Relaxed structures from a DFT study of an interstitial O2 molecule in amorphous In-Zn oxide (In:Zn = 2:1)

They can include metastable forms and reference structures, such as a clean host or a free molecule. Learned potentials proposed many of the starting structures, and made any amorphous part.

A periodic cell (In48O98Zn24, net moment 2 μB), relaxed in r2SCAN:
170
Lattice="13.0828 0 0 0 13.0828 0 0 0 13.0828" pbc="T T T"
In 8.31 7.715 0.08
Zn 9.655 3.717 0.232
O 4.991 11.404 0.19
O 10.474 1.907 0.501
O 6.031 8.031 0.542
O 0.29 2.953 0.634
O 0.083 7.855 0.558
O 5.408 1.186 0.679
O 3.209 8.847 0.701
O 3.012 3.279 0.87
O 11.019 4.99 0.946
O 8.028 12.964 0.896
O 8.153 9.69 1.015
O 2.313 0.213 1.063
O 0.416 11.062 1.054
O 8.026 3.016 1.201
O 10.377 7.867 1.153
In 6.13 10.058 1.189
O 10.691 10.795 1.198
O 5.309 5.468 1.358
Zn 4.212 12.851 1.427
Zn 1.758 1.952 1.622
O 8.052 6.32 1.668
O 1.163 5.379 1.867
In 3.301 5.155 2
In 6.95 1.226 2.109
In 7.045 4.484 2.215
In 12.637 4.053 2.269
Zn 1.763 11.926 2.312
Zn 10.121 1.606 2.379
Zn 0.288 7.137 2.367
In 10.07 6.206 2.493
In 5.729 7.275 2.536
In 9.73 9.435 2.51
In 12.031 11.545 2.498
O 3.44 11.03 2.566
In 2.869 9.005 2.759
O 5.171 0.063 3.229
O 11.149 3.038 3.175
O 5.934 9.356 3.158
O 11.12 0.123 3.346
O 3.706 7.085 3.251
O 0.922 2.263 3.405
O 12.077 5.976 3.426
O 0.972 8.555 3.459
O 8.58 1.13 3.638
O 6.26 2.819 3.568
O 3.567 3.9 3.626
O 8.632 10.836 3.697
O 9.034 4.838 3.844
O 0.54 12.011 3.822
O 6.331 5.755 3.878
O 9.402 7.817 3.942
O 11.396 9.97 3.926
In 4.535 11.329 4.295
In 12.845 0.858 4.469
Zn 4.643 1.407 4.481
Zn 0.24 9.994 4.504
In 9.526 12.461 4.584
Zn 2.152 3.15 4.667
In 5.023 4.479 4.916
In 8.063 6.398 4.857
O 3.353 9.458 4.867
In 7.335 9.723 4.852
In 10.369 3.655 4.962
In 7.512 2.15 5.182
In 12.903 6.043 5.342
Zn 10.529 8.841 5.329
In 3.36 7.535 5.592
O 11.475 1.947 5.676
O 6.892 7.911 5.7
O 6.017 11.051 5.698
O 1.048 4.252 5.812
O 3.271 12.099 5.762
O 3.454 2.155 5.856
O 5.94 1.128 6
O 3.749 5.613 6.099
O 6.402 3.803 6.303
O 11.54 4.728 6.318
O 1.361 7.033 6.337
O 11.663 7.614 6.323
O 10.91 12.214 6.334
O 8.408 12.959 6.345
O 9.041 2.822 6.43
O 9 9.589 6.409
O 0.567 10.336 6.367
O 0.624 0.748 6.463
O 8.738 5.992 6.769
In 2.702 10.343 6.777
In 2.643 0.501 7.03
In 12.833 2.971 6.976
Zn 12.74 12.012 7.033
Zn 0.14 8.492 7.133
In 6.322 12.509 7.132
In 10.153 1.064 7.218
O 6.036 6.143 7.434
In 2.207 5.234 7.498
In 8.033 8.004 7.523
O 3.569 8.598 7.505
In 5.22 2.453 7.618
In 9.324 11.281 7.68
In 8.01 4.248 7.813
In 10.783 6.125 7.772
O 4.605 0.411 8.167
O 5.096 6.244 8.179
O 11.598 2.011 8.46
O 0.99 3.745 8.514
O 2.506 11.508 8.499
O 3.884 3.801 8.563
O 7.023 2.6 8.715
O 7.321 11.517 8.664
O 9.911 4.459 8.849
O 6.546 8.445 8.849
O 0.749 8.939 8.839
O 12.561 6.089 8.871
O 9.48 7.322 8.906
O 9.722 13.004 8.938
O 12.692 12.168 9.005
O 1.98 1.015 9.103
O 10.258 10.169 9.144
Zn 2.438 2.802 9.45
O 2.545 6.291 9.359
In 3.722 8.214 9.546
In 13.023 1.074 9.761
O 7.347 5.223 9.752
In 1.044 10.697 9.848
In 3.533 12.744 9.908
Zn 10.554 3.013 9.97
Zn 12.912 4.527 9.958
Zn 6.804 7.028 10.23
In 0.612 7.339 10.155
In 6.716 10.061 10.177
Zn 8.251 12.903 10.223
In 4.029 5.002 10.397
Zn 9.189 5.432 10.438
O 4.629 9.964 10.437
In 11.071 11.623 10.426
In 9.995 8.518 10.485
In 7.155 3.18 10.736
O 12.278 2.934 10.836
O 4.921 6.861 10.851
O 2.205 8.606 11.124
O 2.677 3.527 11.205
O 11.982 8.064 11.225
O 7.796 8.429 11.228
O 4.556 0.755 11.253
O 2.362 11.644 11.345
O 7.477 1.226 11.369
O 9.205 3.551 11.377
O 12.8 10.864 11.436
O 7.308 11.528 11.514
O 5.412 3.892 11.58
O 0.247 5.627 11.617
O 13.038 0.531 11.738
O 9.874 12.774 11.658
O 9.681 6.603 11.838
O 10.207 9.997 11.897
In 3.542 10.167 12.219
Zn 6.123 13.021 12.249
In 4.233 2.415 12.488
Zn 12.129 1.953 12.603
Zn 0.921 12.252 12.617
Zn 8.943 1.15 12.663
In 11.644 6.541 12.685
In 1.526 4.407 12.762
Zn 4.84 6.683 12.824
Zn 1.908 7.663 12.895
In 12.075 9.618 12.935
O 2.978 6.026 12.966
In 8.977 11.336 12.96

A periodic cell (In48O98Zn24, net moment 2 μB), relaxed in HSE06:
170
Lattice="13.0828 0 0 0 13.0828 0 0 0 13.0828" pbc="T T T"
In 8.317 7.704 0.088
Zn 9.651 3.716 0.226
O 5.004 11.379 0.218
O 10.484 1.914 0.484
O 0.306 2.985 0.629
O 0.06 7.865 0.57
O 6.027 8.001 0.552
O 5.428 1.187 0.671
O 3.185 8.893 0.712
O 3.03 3.283 0.863
O 11.022 5.003 0.947
O 8.048 12.966 0.881
O 8.146 9.687 1.008
O 0.382 11.087 1.047
O 2.326 0.217 1.08
O 8.037 3.024 1.226
O 10.353 7.862 1.154
In 6.126 10.017 1.193
O 10.681 10.787 1.202
O 5.318 5.442 1.38
Zn 4.226 12.854 1.431
Zn 1.762 1.961 1.618
O 8.061 6.299 1.66
O 1.175 5.371 1.903
In 3.309 5.149 2.02
In 6.976 1.23 2.087
In 7.05 4.481 2.227
In 12.632 4.073 2.252
Zn 1.756 11.909 2.289
Zn 10.141 1.612 2.373
Zn 0.302 7.148 2.38
In 10.073 6.21 2.491
In 5.741 7.25 2.539
In 9.725 9.433 2.504
In 12.013 11.542 2.501
O 3.43 11.023 2.611
In 2.915 8.999 2.786
O 5.966 9.308 3.146
O 5.151 0.076 3.232
O 11.168 3.048 3.172
O 3.73 7.081 3.253
O 11.12 0.119 3.352
O 0.935 2.253 3.41
O 12.084 5.985 3.429
O 1.015 8.563 3.459
O 8.581 1.123 3.631
O 6.276 2.794 3.56
O 3.605 3.908 3.648
O 8.651 10.82 3.717
O 0.527 12.016 3.805
O 9.065 4.856 3.856
O 6.363 5.753 3.891
O 9.419 7.815 3.927
O 11.415 9.957 3.906
In 4.497 11.394 4.324
Zn 4.687 1.507 4.43
In 12.853 0.86 4.459
Zn 0.262 10.007 4.493
In 9.518 12.464 4.577
Zn 2.154 3.165 4.663
In 7.319 9.736 4.848
In 5.024 4.542 4.945
In 8.094 6.41 4.859
O 3.368 9.457 4.906
In 10.378 3.65 4.956
In 7.514 2.135 5.178
In 12.881 6.038 5.346
Zn 10.53 8.85 5.316
In 3.316 7.558 5.631
O 11.487 1.951 5.666
O 6.953 7.927 5.701
O 6.012 11.078 5.669
O 3.458 2.162 5.843
O 1.036 4.257 5.813
O 3.253 12.087 5.816
O 5.942 1.133 6.002
O 3.72 5.641 6.104
O 6.391 3.802 6.294
O 11.535 4.722 6.318
O 1.333 7.021 6.342
O 11.65 7.603 6.324
O 10.9 12.221 6.33
O 8.406 12.961 6.328
O 0.63 0.746 6.447
O 9.041 2.814 6.404
O 9.014 9.613 6.41
O 0.573 10.327 6.371
O 8.736 5.993 6.774
In 2.694 10.346 6.816
In 2.649 0.544 7.003
In 12.83 2.971 6.969
Zn 12.736 12.012 7.031
Zn 0.126 8.492 7.139
In 6.311 12.515 7.12
In 10.159 1.06 7.197
O 5.998 6.18 7.386
In 2.182 5.241 7.497
In 8.087 8.023 7.518
In 5.227 2.453 7.607
O 3.52 8.595 7.552
In 9.305 11.3 7.676
In 8.014 4.249 7.799
In 10.789 6.113 7.779
O 4.585 0.427 8.161
O 5.115 6.262 8.171
O 11.606 1.996 8.437
O 0.983 3.752 8.497
O 3.888 3.781 8.554
O 2.511 11.475 8.554
O 7.293 11.525 8.647
O 7.021 2.62 8.699
O 9.903 4.453 8.836
O 6.609 8.448 8.839
O 12.55 6.083 8.891
O 9.513 7.327 8.902
O 0.68 8.942 8.865
O 9.707 13.017 8.911
O 12.676 12.154 9.012
O 1.954 1.027 9.08
O 10.178 10.179 9.168
Zn 2.421 2.814 9.447
O 2.543 6.267 9.354
In 3.682 8.182 9.585
In 13.002 1.058 9.749
O 7.347 5.224 9.732
In 1.036 10.686 9.863
In 3.486 12.783 9.902
Zn 10.546 3.011 9.951
Zn 12.934 4.525 9.974
Zn 6.797 7.031 10.224
In 0.58 7.342 10.167
In 6.72 10.049 10.169
Zn 8.243 12.891 10.208
In 4.048 4.969 10.361
Zn 9.179 5.427 10.433
In 11.06 11.594 10.418
In 9.98 8.508 10.5
O 4.657 9.861 10.488
In 7.162 3.172 10.715
O 12.264 2.925 10.809
O 4.913 6.814 10.846
O 2.176 8.58 11.124
O 2.683 3.546 11.204
O 11.965 8.062 11.24
O 7.798 8.415 11.244
O 4.521 0.738 11.269
O 7.482 1.225 11.35
O 9.191 3.55 11.368
O 12.784 10.863 11.432
O 2.368 11.623 11.35
O 7.302 11.516 11.497
O 5.417 3.86 11.551
O 0.25 5.631 11.637
O 9.869 12.743 11.635
O 13.068 0.552 11.723
O 9.683 6.593 11.84
O 10.206 9.984 11.906
In 3.559 10.174 12.225
Zn 6.128 13.022 12.237
In 4.246 2.412 12.489
Zn 8.964 1.128 12.64
Zn 12.154 1.976 12.591
Zn 0.917 12.254 12.604
In 11.638 6.55 12.692
In 1.555 4.429 12.771
Zn 4.844 6.648 12.824
Zn 1.904 7.686 12.92
In 12.067 9.627 12.936
In 8.967 11.322 12.947
O 2.974 6.044 13.03

A periodic cell (In48O98Zn24, charge -1, net moment 1 μB), relaxed in r2SCAN:
170
Lattice="13.0828 0 0 0 13.0828 0 0 0 13.0828" pbc="T T T"
O 3.067 6.072 -0.001
Zn 2.003 7.728 0.015
In 8.345 7.677 0.02
Zn 9.691 3.731 0.158
O 10.523 1.919 0.435
O 4.935 11.465 0.358
O 6.02 7.983 0.505
O 0.369 2.959 0.576
O 0.087 7.818 0.615
O 5.499 1.254 0.661
O 8.009 12.955 0.798
O 3.106 3.248 0.886
O 11.12 4.943 0.916
O 3.119 9.058 0.931
O 8.079 9.677 0.898
O 2.341 0.223 0.981
O 0.252 11.053 1.031
O 10.345 7.875 1.055
In 6.098 10.019 1.24
O 8.231 2.89 1.284
O 5.49 5.246 1.306
O 10.595 10.674 1.277
Zn 4.217 13.037 1.376
O 8.19 6.103 1.453
Zn 1.788 1.944 1.582
O 1.312 5.242 1.882
In 3.474 5.068 2.036
In 7.027 1.17 2.096
Zn 1.701 11.891 2.058
Zn 0.33 6.88 2.248
Zn 10.045 1.614 2.316
In 12.714 3.962 2.275
In 7.23 4.345 2.308
In 10.175 6.199 2.411
In 6.006 7.077 2.411
In 9.417 9.386 2.614
In 11.945 11.432 2.623
O 4.001 6.924 3.099
In 3.327 8.895 3.063
O 4.878 0.153 3.225
O 11.259 2.885 3.223
O 5.327 9.891 3.165
O 11.004 0.109 3.255
O 0.967 2.39 3.349
O 7.509 8.218 3.307
O 2.687 10.874 3.28
O 12.196 5.844 3.41
O 1.183 8.235 3.446
O 6.324 2.686 3.509
O 8.563 1.031 3.635
O 8.197 10.955 3.567
O 0.463 12.394 3.626
O 3.719 3.843 3.766
O 9.1 4.868 3.763
O 6.491 5.624 3.907
O 0.32 9.132 3.916
O 9.933 7.674 3.965
O 10.819 10.385 4.076
In 12.637 1.096 4.287
Zn 4.628 1.752 4.326
In 4.418 11.528 4.348
In 9.504 12.263 4.511
Zn 2.161 3.153 4.713
In 8.174 6.639 4.683
Zn 1.319 11.068 4.732
In 7.027 9.73 4.753
In 10.34 3.684 4.932
In 5.014 4.777 5.049
In 7.491 1.989 5.185
O 3.475 9.212 5.239
Zn 10.636 8.944 5.347
In 12.907 6.093 5.363
O 11.414 2.008 5.713
O 1.095 4.301 5.818
O 5.79 11.008 5.838
O 2.931 11.968 5.792
O 5.83 1.063 5.923
O 3.396 2.135 5.912
O 6.59 7.899 5.864
O 6.321 3.778 6.285
O 11.536 4.756 6.29
In 4.567 7.852 6.323
O 8.849 9.558 6.304
O 8.34 12.936 6.303
O 0.556 0.832 6.415
O 8.982 2.822 6.365
O 11.628 7.682 6.399
O 0.596 10.454 6.435
O 10.844 12.236 6.364
O 4.022 5.886 6.454
O 1.252 7.038 6.484
O 8.648 6.08 6.644
In 2.558 0.501 7.032
In 12.847 2.991 6.968
In 2.679 10.208 7.025
Zn 12.677 12.107 7.02
Zn 0.139 8.567 7.111
In 10.09 1.054 7.187
In 6.29 12.515 7.159
In 5.14 2.427 7.531
In 2.202 5.413 7.474
In 8.013 8.011 7.506
In 9.257 11.243 7.619
In 7.921 4.265 7.677
In 10.756 6.145 7.728
O 3.777 8.768 7.966
O 4.539 0.399 8.158
O 11.55 2.014 8.432
O 3.855 3.803 8.509
O 0.945 3.879 8.5
O 6.988 2.542 8.611
O 2.483 11.564 8.589
O 9.83 4.451 8.723
O 7.282 11.46 8.666
O 6.476 8.388 8.803
O 0.845 8.969 8.839
O 9.42 7.277 8.893
O 9.668 12.957 8.904
O 12.405 6.168 9.022
O 12.65 12.181 9.009
O 1.924 1.089 9.1
O 10.239 10.106 9.056
Zn 2.35 2.899 9.423
O 2.575 6.309 9.428
O 7.278 5.189 9.588
In 12.958 1.093 9.738
Zn 10.529 3.06 9.884
In 3.72 8.162 9.905
In 0.999 10.734 9.878
Zn 12.885 4.577 9.987
In 3.459 12.839 9.953
Zn 6.82 6.98 10.138
In 0.62 7.375 10.193
In 6.695 10.004 10.196
Zn 8.219 12.848 10.205
In 4.117 4.942 10.275
Zn 9.14 5.441 10.318
In 10.018 8.473 10.446
In 11.003 11.579 10.359
In 7.177 3.128 10.609
O 4.678 9.871 10.722
O 12.229 2.966 10.797
O 5.002 6.74 10.879
O 2.736 3.551 11.202
O 7.807 8.364 11.158
O 4.578 0.731 11.298
O 7.505 1.214 11.327
O 9.183 3.584 11.309
O 11.996 8.1 11.267
O 2.148 8.595 11.293
O 12.713 10.839 11.434
O 2.307 11.66 11.384
O 5.483 3.881 11.514
O 7.287 11.506 11.502
O 0.307 5.639 11.639
O 9.879 12.741 11.637
O 13.078 0.588 11.705
O 9.721 6.558 11.738
O 10.156 9.986 11.834
Zn 6.182 13.011 12.281
In 3.488 10.273 12.382
In 4.304 2.448 12.458
Zn 8.993 1.149 12.606
Zn 12.169 2.007 12.567
In 11.659 6.512 12.64
Zn 0.732 12.187 12.554
In 1.629 4.46 12.786
Zn 4.983 6.453 12.825
In 11.956 9.582 12.991
In 8.983 11.312 12.96

A periodic cell (In48O98Zn24, charge -1, net moment 1 μB), relaxed in HSE06:
170
Lattice="13.0828 0 0 0 13.0828 0 0 0 13.0828" pbc="T T T"
O 3.049 6.091 0.024
In 8.351 7.678 0.034
Zn 1.986 7.756 0.01
Zn 9.685 3.731 0.159
O 10.519 1.923 0.426
O 4.951 11.452 0.361
O 6.011 7.99 0.524
O 0.37 2.976 0.571
O 0.06 7.826 0.615
O 5.506 1.256 0.658
O 8.025 12.959 0.788
O 3.113 3.262 0.871
O 11.113 4.962 0.923
O 3.096 9.096 0.918
O 8.072 9.679 0.909
O 2.352 0.224 1.019
O 0.221 11.078 1.033
O 10.319 7.869 1.076
In 6.099 10.012 1.248
O 8.218 2.919 1.292
O 5.483 5.253 1.313
O 10.586 10.666 1.28
Zn 4.232 13.032 1.38
O 8.175 6.111 1.466
Zn 1.792 1.958 1.573
O 1.304 5.233 1.884
In 3.469 5.087 2.035
In 7.051 1.196 2.066
Zn 1.676 11.89 2.07
Zn 0.323 6.873 2.245
Zn 10.064 1.611 2.317
In 12.707 3.964 2.269
In 7.214 4.358 2.314
In 10.161 6.199 2.42
In 6.007 7.072 2.415
In 9.413 9.384 2.618
In 11.923 11.439 2.623
O 4.003 6.956 3.064
In 3.339 8.914 3.051
O 4.873 0.139 3.237
O 11.249 2.909 3.219
O 5.325 9.906 3.161
O 11.007 0.112 3.278
O 0.953 2.385 3.349
O 7.483 8.212 3.327
O 2.692 10.878 3.286
O 12.194 5.847 3.418
O 1.199 8.246 3.418
O 6.334 2.676 3.51
O 8.556 1.016 3.618
O 8.208 10.93 3.592
O 0.44 12.374 3.642
O 3.713 3.895 3.767
O 9.103 4.881 3.781
O 6.481 5.621 3.917
O 0.354 9.113 3.9
O 9.904 7.676 3.963
O 10.819 10.381 4.069
In 12.651 1.086 4.299
Zn 4.657 1.727 4.34
In 4.418 11.525 4.346
In 9.504 12.251 4.512
Zn 2.165 3.167 4.696
In 8.16 6.638 4.688
Zn 1.336 11.07 4.743
In 7.019 9.724 4.761
In 10.347 3.689 4.932
In 5.017 4.767 5.065
In 7.508 1.979 5.168
O 3.487 9.218 5.246
Zn 10.612 8.935 5.349
In 12.89 6.079 5.367
O 11.432 2.016 5.704
O 1.084 4.292 5.818
O 5.797 11.025 5.823
O 2.953 11.977 5.808
O 3.413 2.133 5.881
O 6.578 7.915 5.885
O 5.868 1.075 5.952
O 8.987 2.812 6.344
O 6.323 3.784 6.296
O 11.526 4.757 6.295
In 4.558 7.85 6.325
O 8.848 9.561 6.329
O 8.358 12.919 6.289
O 0.574 0.832 6.411
O 4.01 5.891 6.441
O 11.629 7.675 6.397
O 10.853 12.231 6.369
O 1.237 7.018 6.469
O 0.636 10.451 6.451
O 8.631 6.091 6.646
In 2.575 0.529 7.01
In 12.851 2.993 6.965
In 2.714 10.228 7.031
Zn 12.689 12.095 7.03
Zn 0.156 8.561 7.102
In 10.108 1.045 7.169
In 6.298 12.51 7.152
In 5.176 2.426 7.546
In 2.191 5.424 7.463
In 8.021 8.011 7.511
In 9.256 11.253 7.627
In 7.933 4.271 7.673
In 10.767 6.152 7.737
O 3.767 8.755 7.97
O 4.532 0.41 8.151
O 11.566 2.002 8.413
O 3.883 3.775 8.515
O 0.958 3.88 8.481
O 7.011 2.562 8.614
O 2.503 11.538 8.62
O 9.834 4.459 8.712
O 7.271 11.472 8.665
O 6.509 8.403 8.814
O 9.438 7.29 8.888
O 0.804 8.963 8.854
O 9.666 12.97 8.883
O 12.409 6.158 9.028
O 12.654 12.17 9.022
O 1.915 1.091 9.087
O 10.196 10.121 9.086
Zn 2.357 2.902 9.415
O 2.584 6.289 9.409
O 7.291 5.197 9.586
In 12.955 1.082 9.729
Zn 10.534 3.063 9.863
In 3.701 8.14 9.904
In 1.005 10.718 9.88
In 3.436 12.858 9.945
Zn 12.923 4.573 9.991
Zn 6.805 6.984 10.143
In 0.591 7.379 10.197
In 6.694 9.998 10.203
Zn 8.22 12.839 10.192
In 4.121 4.926 10.261
Zn 9.143 5.441 10.318
In 11.012 11.561 10.365
In 10.001 8.472 10.46
In 7.191 3.13 10.604
O 4.69 9.813 10.742
O 12.233 2.957 10.77
O 4.985 6.719 10.874
O 2.733 3.567 11.2
O 7.804 8.357 11.179
O 4.543 0.721 11.31
O 7.509 1.214 11.31
O 9.185 3.581 11.299
O 11.974 8.092 11.272
O 2.133 8.571 11.271
O 12.713 10.817 11.428
O 2.31 11.645 11.384
O 5.481 3.848 11.483
O 7.284 11.497 11.495
O 9.87 12.709 11.618
O 13.051 0.575 11.689
O 0.302 5.642 11.652
O 9.716 6.555 11.749
O 10.156 9.972 11.851
Zn 6.186 13.02 12.268
In 3.511 10.282 12.374
In 4.308 2.449 12.456
Zn 0.723 12.178 12.537
Zn 9.009 1.126 12.585
Zn 12.178 2.021 12.553
In 11.65 6.516 12.645
In 1.637 4.474 12.79
Zn 4.957 6.485 12.834
In 11.948 9.585 12.994
In 8.973 11.3 12.954

A periodic cell (In48O98Zn24, charge -2), relaxed in r2SCAN:
170
Lattice="13.0828 0 0 0 13.0828 0 0 0 13.0828" pbc="T T T"
Zn 1.992 7.692 0.029
In 8.348 7.699 0.011
Zn 9.684 3.755 0.132
O 10.506 1.929 0.419
O 4.913 11.45 0.4
O 0.37 2.951 0.587
O 0.08 7.801 0.6
O 6.017 7.997 0.555
O 5.489 1.235 0.687
O 8.011 12.983 0.75
O 3.109 3.226 0.898
O 11.132 4.94 0.882
O 8.056 9.7 0.899
O 2.322 0.198 1.002
O 10.364 7.896 0.986
O 3.107 8.993 0.979
O 0.266 11.061 1.016
O 8.179 2.97 1.198
O 5.489 5.295 1.337
In 6.076 10.026 1.313
O 10.577 10.694 1.258
O 8.233 6.121 1.423
Zn 4.21 13.026 1.417
Zn 1.782 1.925 1.594
O 1.326 5.255 1.868
In 7.097 1.253 2.03
In 3.479 5.039 2.041
Zn 1.705 11.882 2.11
Zn 10.118 1.588 2.302
In 12.729 3.981 2.279
In 7.244 4.407 2.302
Zn 0.368 6.942 2.277
In 10.212 6.216 2.365
In 5.949 7.149 2.485
In 9.377 9.432 2.617
In 11.965 11.418 2.594
In 3.138 8.768 3.14
O 11.261 2.903 3.196
O 3.966 6.856 3.178
O 5.261 9.783 3.204
O 4.713 0.093 3.291
O 11.037 0.104 3.251
O 7.533 8.246 3.329
O 2.577 10.754 3.316
O 0.975 2.375 3.365
O 12.209 5.815 3.408
O 6.347 2.677 3.483
O 8.603 1.056 3.584
O 8.15 10.995 3.553
O 9.127 4.909 3.743
O 1.076 8.036 3.713
O 0.465 12.344 3.674
O 3.755 3.82 3.778
O 6.526 5.661 3.906
O 10.003 7.713 3.876
O 0.073 9.145 3.854
O 10.792 10.435 4.043
In 12.671 1.056 4.323
Zn 4.638 1.727 4.33
In 4.303 11.425 4.372
In 9.505 12.267 4.496
Zn 2.192 3.121 4.714
In 8.235 6.688 4.662
Zn 1.119 10.797 4.682
In 7.023 9.761 4.805
In 10.38 3.726 4.906
Zn 11.331 8.809 4.872
In 5.027 4.83 5.035
In 7.516 1.977 5.16
In 13.065 6.103 5.321
O 3.456 9.194 5.286
O 11.43 2.03 5.692
O 1.164 4.293 5.826
O 5.731 11.02 5.848
O 2.872 11.942 5.823
O 5.838 1.092 5.917
O 3.401 2.134 5.949
O 6.577 7.868 5.857
O 8.997 2.857 6.323
O 6.321 3.799 6.265
O 11.61 4.773 6.256
O 11.728 7.641 6.323
O 10.844 12.264 6.348
O 8.334 13.001 6.259
O 0.551 0.846 6.439
In 4.582 7.873 6.391
O 8.614 9.695 6.355
O 4.069 5.893 6.493
O 0.551 10.418 6.496
O 8.69 6.106 6.612
O 1.313 6.995 6.609
In 2.557 0.488 7.036
In 12.862 3.01 6.957
In 2.644 10.215 7.043
Zn 12.669 12.099 7.027
In 6.269 12.53 7.14
In 10.095 1.079 7.159
Zn 0.169 8.511 7.175
In 5.132 2.451 7.511
In 2.268 5.368 7.521
In 8.02 8.048 7.487
In 7.926 4.285 7.637
In 9.242 11.263 7.599
In 10.781 6.158 7.664
O 3.772 8.803 8.014
O 4.534 0.417 8.165
O 11.555 2.024 8.418
O 3.851 3.822 8.537
O 0.948 3.869 8.517
O 6.987 2.563 8.585
O 2.479 11.556 8.628
O 9.841 4.463 8.677
O 7.249 11.532 8.696
O 9.443 7.293 8.848
O 6.472 8.397 8.8
O 0.853 8.968 8.887
O 9.656 12.975 8.873
O 12.377 6.181 9.036
O 10.217 10.118 9.043
O 12.645 12.186 9.016
O 1.925 1.081 9.113
Zn 2.355 2.885 9.441
O 2.588 6.305 9.48
O 7.289 5.2 9.563
In 12.954 1.099 9.733
Zn 10.525 3.067 9.849
In 3.722 8.167 9.941
In 0.996 10.738 9.913
Zn 12.868 4.581 9.977
In 3.462 12.83 9.967
Zn 6.823 6.984 10.125
In 0.629 7.36 10.209
In 6.681 10.013 10.194
Zn 8.18 12.854 10.161
In 4.107 4.949 10.331
Zn 9.161 5.454 10.268
In 10.992 11.576 10.344
In 10.023 8.471 10.425
In 7.181 3.142 10.581
O 12.214 2.97 10.791
O 4.682 9.861 10.779
O 5.023 6.744 10.903
O 2.738 3.528 11.223
O 7.803 8.369 11.151
O 4.579 0.714 11.318
O 7.491 1.222 11.298
O 9.189 3.583 11.273
O 12 8.112 11.254
O 2.151 8.593 11.327
O 12.693 10.858 11.446
O 2.314 11.647 11.417
O 5.49 3.865 11.521
O 7.278 11.508 11.504
O 0.31 5.628 11.634
O 9.871 12.745 11.607
O 0.018 0.612 11.707
O 9.723 6.559 11.7
O 10.142 9.984 11.817
Zn 6.191 13.005 12.297
In 3.467 10.243 12.438
Zn 9.004 1.164 12.546
In 4.312 2.432 12.469
Zn 12.165 2.021 12.562
In 11.657 6.521 12.621
Zn 0.739 12.208 12.569
In 1.625 4.452 12.795
Zn 4.992 6.491 12.857
In 8.973 11.317 12.937
In 11.941 9.574 12.993
O 3.081 6.046 13.058
